Relaxed surfaces of Zr3SnO7 (Pmmn)

Miller indices refer to the conventional cell with roughly a = 3.6 Å, b = 3.6 Å, c = 20.9 Å. A slab's termination, or an adsorbate's site, needn't be the most stable one. Unless it was free, the lattice is the bulk crystal's, which may come from another functional.

A (001) slab (14 O, 2 Sn and 6 Zr atoms), relaxed in r2SCAN:
22
Lattice="3.5886 0 0 0 3.6538 0 0 0 32.9287" pbc="T T F"
Sn 1.794 0 7.493
O 1.794 1.827 8.564
O 0 0 8.877
Zr 0 1.827 9.995
O 1.794 1.827 11.086
O 0 0 11.497
Zr 1.794 0 12.581
O 1.794 1.827 13.629
O 0 0 14.118
Zr 0 1.827 15.161
O 1.794 1.827 16.219
O 0 0 16.71
Zr 1.794 0 17.768
O 1.794 1.827 18.811
O 0 0 19.299
Zr 0 1.827 20.347
O 1.794 1.827 21.432
O 0 0 21.843
Zr 1.794 0 22.934
O 1.794 1.827 24.052
O 0 0 24.365
Sn 0 1.827 25.436
